Relaxed surfaces of YPdSn2 (Cmcm)

Miller indices refer to the conventional cell with roughly a = 4.4 Å, b = 11.0 Å, c = 7.4 Å. A slab's termination, or an adsorbate's site, needn't be the most stable one. Unless it was free, the lattice is the bulk crystal's, which may come from another functional.

A (010) slab (6 Pd, 12 Sn and 6 Y atoms), relaxed in r2SCAN:
24
Lattice="4.4336 0 0 0 7.2042 0 0 0 30.902" pbc="T T F"
Pd 0 5.403 8.148
Sn 2.217 3.889 8.284
Sn 2.217 6.917 8.284
Y 0 1.801 9.009
Y 0 5.403 10.838
Sn 2.217 0.319 11.269
Sn 2.217 3.283 11.269
Pd 0 1.801 12.026
Pd 2.217 5.403 13.252
Sn 0 3.885 13.95
Sn 0 6.921 13.95
Y 2.217 1.801 14.575
Y 2.217 5.403 16.327
Sn 0 0.283 16.952
Sn 0 3.319 16.952
Pd 2.217 1.801 17.65
Pd 0 5.403 18.876
Sn 2.217 3.921 19.633
Sn 2.217 6.885 19.633
Y 0 1.801 20.064
Y 0 5.403 21.893
Sn 2.217 0.287 22.618
Sn 2.217 3.315 22.618
Pd 0 1.801 22.754

A (021) slab (6 Pd, 12 Sn and 6 Y atoms), relaxed in r2SCAN:
24
Lattice="4.4336 0 0 2.2168 9.1719 0 0 0 27.835" pbc="T T F"
Y 4.43 2.453 8.059
Sn 2.213 0.316 8.35
Sn 2.208 4.998 8.501
Pd 2.211 8.086 9.137
Sn 4.427 6.992 10.155
Pd 4.429 4.251 10.29
Sn 2.212 2.637 10.467
Y 4.432 0.585 11.367
Y 2.214 5.799 12.058
Sn 4.432 3.735 12.983
Sn 4.433 8.379 13.039
Pd 2.216 2.094 13.286
Pd 2.217 7.669 14.549
Sn 4.434 1.383 14.796
Sn 4.436 6.027 14.852
Y 2.219 3.963 15.777
Y 2.218 0.006 16.468
Sn 2.222 7.125 17.368
Pd 4.439 5.511 17.545
Sn 4.44 2.77 17.68
Pd 2.223 1.676 18.697
Sn 2.226 4.764 19.334
Sn 4.438 0.275 19.485
Y 4.438 7.309 19.776

A (041) slab (8 Pd, 16 Sn and 8 Y atoms), relaxed in r2SCAN with the first 10 atoms held:
32
Lattice="4.4336 0 0 2.2168 15.4862 0 0 0 26.1869" pbc="T T F"
Sn 4.434 2.591 11.57
Sn 4.434 9.894 11.976
Y 2.217 0.891 12.931
Sn 4.434 7.062 13.092
Pd 2.217 8.697 13.089
Pd 4.434 12.571 13.097
Sn 2.217 14.206 13.095
Y 2.217 4.89 13.255
Sn 2.217 11.374 14.211
Sn 4.434 3.191 14.617
Sn 4.434 12.298 7.82
Y 2.217 14.431 8.079
Pd 2.217 10.838 8.306
Sn 4.434 9.438 8.966
Sn 2.217 1.284 9.261
Y 2.217 7.651 10.327
Sn 4.434 5.419 10.412
Sn 4.434 13.942 10.432
Pd 4.434 0.007 10.714
Pd 2.217 3.819 10.663
Y 2.217 11.742 10.829
Y 4.434 9.526 15.358
Pd 2.217 1.963 15.523
Pd 4.434 5.775 15.473
Sn 4.434 0.363 15.775
Sn 2.217 7.326 15.755
Y 4.434 13.617 15.859
Sn 2.217 4.498 16.926
Sn 2.217 11.83 17.221
Pd 4.434 10.43 17.881
Y 4.434 6.837 18.108
Sn 2.217 8.97 18.367

A (112) slab (8 Pd, 16 Sn and 8 Y atoms), relaxed in r2SCAN:
32
Lattice="6.094 0 0 -2.8684 10.9601 0 0 0 24.5948" pbc="T T F"
Sn 3.822 1.167 7.454
Sn -0.519 7.072 7.954
Y -0.787 3.856 8.164
Sn 2.315 5.684 8.151
Pd -0.199 9.821 8.188
Y 2.567 8.87 8.458
Sn 0.635 0.794 8.572
Pd 2.163 3.074 8.948
Pd 3.984 6.435 10.359
Sn -0.579 8.705 10.523
Y 3.716 0.612 10.647
Sn 3.889 3.76 10.925
Y 0.797 5.643 10.99
Sn 0.637 2.493 11.123
Pd -2.354 10.712 11.341
Sn 2.288 8.371 11.528
Sn 3.806 5.835 13.067
Pd 2.354 3.494 13.254
Sn 2.231 0.753 13.472
Y -0.797 8.563 13.605
Sn 2.205 10.446 13.67
Y 5.246 2.634 13.947
Sn 0.579 5.501 14.072
Pd 2.11 7.771 14.236
Pd 0.705 0.172 15.647
Sn 2.234 2.452 16.023
Y 3.527 5.337 16.137
Pd 0.199 4.385 16.406
Sn 3.779 8.522 16.444
Y 0.787 10.35 16.431
Sn 0.519 7.135 16.641
Sn 5.14 2.079 17.141
